Relaxed surfaces of BiNb3O9 (P21/m)

Miller indices refer to the conventional cell with roughly a = 5.4 Å, b = 7.6 Å, c = 8.4 Å, beta = 92.1°. A slab's termination, or an adsorbate's site, needn't be the most stable one. Unless it was free, the lattice is the bulk crystal's, which may come from another functional.

A (021) slab with H added as an adsorbate (6 Bi, 1 H, 18 Nb and 54 O atoms, net moment 1 μB), relaxed in r2SCAN with the first 23 atoms held:
79
Lattice="5.3793 0 0 0.6242 18.1433 0 0 0 25.3564" pbc="T T F"
O 2.9 6.087 5.688
O 2.818 15.101 5.711
O 1.649 12.416 6.563
O 0.863 4.26 6.779
O 4.27 12.82 7.001
Nb 2.74 14.02 7.03
Nb 2.466 5.171 7.066
O 2.444 9.247 7.445
O 4.019 17.974 7.447
O 3.754 3.83 7.509
O 1.508 1.911 7.871
Bi 0.578 8.383 7.948
O 1.016 14.301 7.949
Nb 5.774 12.359 7.969
Nb 5.396 3.098 8.154
O 4.978 10.406 8.221
Bi 5.466 16.332 8.278
O 2.055 6.422 8.496
O 3.526 15.265 8.605
Nb 2.689 0.76 8.802
O 2.142 11.566 8.937
Nb 3.158 10.087 8.967
O 4.476 1.717 9.117
O 1.909 17.622 9.387
O 0.547 4.052 9.608
O 4.14 8.176 9.641
O 1.56 8.812 9.815
O 5.233 12.85 9.803
O 4.441 17.318 10.038
Nb 2.643 6.963 10.406
O 1.208 15.211 10.365
Nb 2.963 16.012 10.476
O 3.702 5.492 10.658
O 2.201 1.59 10.799
O 3.656 10.444 10.946
O 0.918 6.438 11.148
Bi 0.176 0.567 11.236
Nb 5.37 4.693 11.43
Nb 5.708 13.747 11.381
O 4.018 14.809 11.37
Bi 5.134 8.799 11.633
O 2.043 12.77 11.559
O 4.467 2.954 11.81
O 2.359 17.105 11.983
O 3.175 7.842 12.125
O 1.684 3.914 12.283
Nb 2.703 2.427 12.471
Nb 3.107 11.564 12.456
O 4.855 12.334 12.501
O 1.618 10.262 12.952
O 3.836 0.548 13.103
O 0.794 14.737 13.105
O 1.269 1.221 13.325
O 4.815 5.35 13.298
O 4.145 9.986 13.553
O 1.025 7.716 13.957
O 3.845 15.932 14.026
Nb 2.852 17.484 13.964
Nb 2.704 8.706 14.181
O 2.502 12.374 14.311
O 3.397 2.873 14.416
Bi 0.582 11.202 14.627
Nb 5.378 6.255 14.737
O 1.063 17.067 14.692
O 4.868 13.29 14.803
Nb 5.593 15.199 14.795
Bi 4.776 1.099 14.952
O 3.899 7.546 14.997
O 1.619 5.411 15.326
O 2.933 0.125 15.489
O 2.145 9.734 15.579
Nb 2.97 4.181 15.798
Nb 3.275 13.562 15.86
O 1.663 14.561 15.868
O 4.504 5.202 16.159
O 4.31 15.012 16.399
H 2.948 11.269 16.975
O 3.246 12.178 17.15
O 2.548 3.268 17.187

A (021) slab with H added as an adsorbate (6 Bi, 1 H, 18 Nb and 54 O atoms, net moment 1 μB), relaxed in r2SCAN with the first 23 atoms held:
79
Lattice="5.3793 0 0 0.6242 18.1433 0 0 0 25.3564" pbc="T T F"
O 2.9 6.087 5.688
O 2.818 15.101 5.711
O 1.649 12.416 6.563
O 0.863 4.26 6.779
O 4.27 12.82 7.001
Nb 2.74 14.02 7.03
Nb 2.466 5.171 7.066
O 2.444 9.247 7.445
O 4.019 17.974 7.447
O 3.754 3.83 7.509
O 1.508 1.911 7.871
Bi 0.578 8.383 7.948
O 1.016 14.301 7.949
Nb 5.774 12.359 7.969
Nb 5.396 3.098 8.154
O 4.978 10.406 8.221
Bi 5.466 16.332 8.278
O 2.055 6.422 8.496
O 3.526 15.265 8.605
Nb 2.689 0.76 8.802
O 2.142 11.566 8.937
Nb 3.158 10.087 8.967
O 4.476 1.717 9.117
O 1.856 17.645 9.349
O 0.547 4.022 9.628
O 4.152 8.207 9.647
O 1.582 8.805 9.817
O 5.264 12.87 9.793
O 4.381 17.333 10.021
O 1.156 15.245 10.337
Nb 2.608 7.005 10.423
Nb 2.917 15.948 10.385
O 3.709 5.484 10.627
O 2.148 1.577 10.798
O 3.619 10.454 10.983
Bi 0.126 0.609 11.136
O 0.931 6.441 11.085
O 3.935 14.795 11.342
Nb 5.309 4.716 11.402
Nb 5.663 13.746 11.466
O 1.979 12.737 11.615
Bi 5.09 8.865 11.662
O 4.365 2.951 11.813
O 2.279 17.119 11.922
O 3.161 7.841 12.13
O 1.601 3.946 12.289
Nb 2.651 2.463 12.477
Nb 3.045 11.551 12.53
O 4.757 12.392 12.532
O 1.562 10.257 13.035
O 0.75 14.771 13.051
O 3.715 0.549 13.159
O 4.76 5.361 13.25
O 1.158 1.246 13.315
O 4.107 9.965 13.592
Nb 2.824 17.422 13.737
O 1.02 7.653 13.931
O 3.818 15.963 13.926
Nb 2.679 8.66 14.201
O 3.309 2.839 14.418
O 2.495 12.332 14.402
O 1.073 17.126 14.646
Nb 5.333 6.222 14.722
Bi 0.617 11.143 14.813
Bi 4.871 1.075 14.894
O 5.009 13.292 14.918
Nb 5.654 15.189 14.896
O 3.893 7.514 15.034
O 1.563 5.361 15.301
O 2.928 0.056 15.577
O 2.072 9.611 15.612
Nb 2.901 4.125 15.812
Nb 3.317 13.577 15.883
O 1.747 14.735 15.909
O 4.465 5.11 16.118
O 4.374 15.252 16.286
H 3.577 17.55 16.296
O 2.466 3.213 17.202
O 3.314 12.538 17.241

A (021) slab with H added as an adsorbate (6 Bi, 1 H, 18 Nb and 54 O atoms, net moment 1 μB), relaxed in r2SCAN with the first 23 atoms held:
79
Lattice="5.3793 0 0 0.6242 18.1433 0 0 0 25.3564" pbc="T T F"
O 2.9 6.087 5.688
O 2.818 15.101 5.711
O 1.649 12.416 6.563
O 0.863 4.26 6.779
O 4.27 12.82 7.001
Nb 2.74 14.02 7.03
Nb 2.466 5.171 7.066
O 2.444 9.247 7.445
O 4.019 17.974 7.447
O 3.754 3.83 7.509
O 1.508 1.911 7.871
Bi 0.578 8.383 7.948
O 1.016 14.301 7.949
Nb 5.774 12.359 7.969
Nb 5.396 3.098 8.154
O 4.978 10.406 8.221
Bi 5.466 16.332 8.278
O 2.055 6.422 8.496
O 3.526 15.265 8.605
Nb 2.689 0.76 8.802
O 2.142 11.566 8.937
Nb 3.158 10.087 8.967
O 4.476 1.717 9.117
O 1.886 17.624 9.367
O 0.537 4.047 9.62
O 4.15 8.194 9.642
O 1.575 8.807 9.818
O 5.269 12.849 9.803
O 4.415 17.321 10.033
Nb 2.606 6.989 10.424
O 1.185 15.218 10.369
Nb 2.937 15.972 10.455
O 3.703 5.48 10.627
O 2.138 1.61 10.749
O 3.631 10.428 10.977
O 0.911 6.479 11.092
Bi 0.162 0.503 11.184
Nb 5.321 4.708 11.405
O 3.967 14.773 11.357
Nb 5.685 13.744 11.453
Bi 5.105 8.836 11.611
O 2.008 12.713 11.609
O 4.349 3.008 11.833
O 2.339 17.129 11.958
O 3.174 7.819 12.123
O 1.595 3.969 12.256
Nb 2.632 2.446 12.399
Nb 3.073 11.543 12.524
O 4.802 12.333 12.539
O 1.613 10.2 13.039
O 3.751 0.64 13.077
O 0.751 14.724 13.076
O 1.18 1.247 13.276
O 4.794 5.382 13.261
O 4.144 9.938 13.617
Nb 2.866 17.5 13.929
O 1.096 7.549 13.986
O 3.877 16.017 13.955
Nb 2.706 8.684 14.207
O 3.167 2.992 14.409
O 2.5 12.318 14.374
Nb 5.327 6.24 14.738
O 1.027 17.16 14.657
Bi 0.6 11.182 14.763
Bi 4.855 1.03 14.862
O 4.995 13.259 14.919
Nb 5.621 15.183 14.893
O 3.915 7.476 15.07
O 2.906 0.208 15.473
O 1.509 5.293 15.521
O 2.075 9.578 15.616
Nb 2.841 4.062 15.851
Nb 3.295 13.563 15.896
O 1.753 14.75 15.866
O 4.379 4.988 16.116
O 4.386 15.162 16.328
H 2.485 1.872 17.155
O 3.233 12.508 17.243
O 2.465 2.834 17.251

A (021) slab with H added as an adsorbate (6 Bi, 1 H, 18 Nb and 54 O atoms, net moment 1 μB), relaxed in r2SCAN with the first 23 atoms held:
79
Lattice="5.3793 0 0 0.6242 18.1433 0 0 0 25.3564" pbc="T T F"
O 2.9 6.087 5.688
O 2.818 15.101 5.711
O 1.649 12.416 6.563
O 0.863 4.26 6.779
O 4.27 12.82 7.001
Nb 2.74 14.02 7.03
Nb 2.466 5.171 7.066
O 2.444 9.247 7.445
O 4.019 17.974 7.447
O 3.754 3.83 7.509
O 1.508 1.911 7.871
Bi 0.578 8.383 7.948
O 1.016 14.301 7.949
Nb 5.774 12.359 7.969
Nb 5.396 3.098 8.154
O 4.978 10.406 8.221
Bi 5.466 16.332 8.278
O 2.055 6.422 8.496
O 3.526 15.265 8.605
Nb 2.689 0.76 8.802
O 2.142 11.566 8.937
Nb 3.158 10.087 8.967
O 4.476 1.717 9.117
O 1.904 17.621 9.381
O 0.552 4.059 9.599
O 4.137 8.185 9.641
O 1.562 8.821 9.815
O 5.238 12.831 9.817
O 4.438 17.317 10.031
Nb 2.646 6.966 10.395
O 1.207 15.197 10.376
Nb 2.957 16.004 10.473
O 3.703 5.497 10.648
O 2.196 1.601 10.789
O 3.67 10.467 10.956
O 0.91 6.457 11.134
Bi 0.184 0.575 11.222
Nb 5.372 4.698 11.42
Nb 5.693 13.727 11.397
O 4.019 14.81 11.37
O 2.015 12.739 11.591
Bi 5.159 8.79 11.651
O 4.474 2.96 11.788
O 2.371 17.116 11.97
O 3.178 7.844 12.117
O 1.692 3.943 12.263
Nb 2.707 2.453 12.463
Nb 3.101 11.535 12.471
O 4.804 12.409 12.596
O 1.591 10.27 12.971
O 3.831 0.582 13.094
O 0.847 14.742 13.1
O 1.277 1.252 13.309
O 4.802 5.326 13.288
O 4.119 9.973 13.573
O 1 7.673 13.857
Nb 2.891 17.511 13.935
O 3.9 15.969 13.994
Nb 2.688 8.66 14.142
O 3.369 2.888 14.398
O 2.48 12.36 14.355
O 1.078 17.163 14.636
Nb 5.37 6.242 14.72
Bi 0.611 11.148 14.732
Nb 5.656 15.221 14.77
Bi 4.817 1.105 14.936
O 3.889 7.525 14.984
O 4.984 13.385 15.071
O 1.624 5.438 15.318
O 2.987 0.088 15.502
O 2.025 9.616 15.539
Nb 2.955 4.181 15.789
Nb 3.186 13.553 15.84
O 1.754 14.852 15.875
O 4.508 5.174 16.141
O 4.338 15.261 16.476
H 3.805 16.05 16.634
O 2.515 3.259 17.167
O 3.029 12.509 17.18

A (021) slab (6 Bi, 18 Nb and 54 O atoms), relaxed in r2SCAN with the first 23 atoms held:
78
Lattice="5.3793 0 0 0.6242 18.1433 0 0 0 25.3564" pbc="T T F"
O 2.9 6.087 5.688
O 2.818 15.101 5.711
O 1.649 12.416 6.563
O 0.863 4.26 6.779
O 4.27 12.82 7.001
Nb 2.74 14.02 7.03
Nb 2.466 5.171 7.066
O 2.444 9.247 7.445
O 4.019 17.974 7.447
O 3.754 3.83 7.509
O 1.508 1.911 7.871
Bi 0.578 8.383 7.948
O 1.016 14.301 7.949
Nb 5.774 12.359 7.969
Nb 5.396 3.098 8.154
O 4.978 10.406 8.221
Bi 5.466 16.332 8.278
O 2.055 6.422 8.496
O 3.526 15.265 8.605
Nb 2.689 0.76 8.802
O 2.142 11.566 8.937
Nb 3.158 10.087 8.967
O 4.476 1.717 9.117
O 1.895 17.638 9.354
O 0.559 4.052 9.629
O 4.142 8.176 9.63
O 1.577 8.782 9.821
O 5.259 12.854 9.788
O 4.422 17.334 10.036
O 1.166 15.241 10.343
Nb 2.643 7.007 10.413
Nb 2.921 15.988 10.437
O 3.75 5.483 10.585
O 2.204 1.618 10.773
O 3.618 10.422 10.969
O 0.956 6.386 11.113
Bi 0.135 0.521 11.225
O 3.951 14.791 11.341
Nb 5.327 4.685 11.392
Nb 5.666 13.768 11.442
O 1.992 12.733 11.573
Bi 5.098 8.894 11.679
O 4.407 3.014 11.766
O 2.313 17.135 11.938
O 3.167 7.803 12.099
O 1.601 3.935 12.272
Nb 2.636 2.416 12.454
Nb 3.042 11.575 12.511
O 4.77 12.351 12.502
O 3.803 0.587 13.044
O 1.565 10.231 13.007
O 0.751 14.72 13.055
O 4.765 5.36 13.196
O 1.228 1.267 13.273
O 4.107 9.948 13.568
O 0.998 7.671 13.903
O 3.834 15.943 13.925
Nb 2.848 17.442 13.908
Nb 2.659 8.695 14.201
O 3.329 2.89 14.36
O 2.482 12.315 14.352
O 1.027 17.112 14.622
Nb 5.331 6.24 14.681
Bi 0.583 11.194 14.769
Bi 4.764 1.055 14.928
O 4.985 13.254 14.886
Nb 5.625 15.196 14.884
O 3.887 7.511 14.987
O 1.565 5.4 15.272
O 2.921 0.121 15.433
O 2.08 9.613 15.614
Nb 2.911 4.158 15.762
Nb 3.307 13.561 15.884
O 1.733 14.703 15.862
O 4.47 5.152 16.082
O 4.389 15.162 16.314
O 2.491 3.236 17.144
O 3.267 12.48 17.21
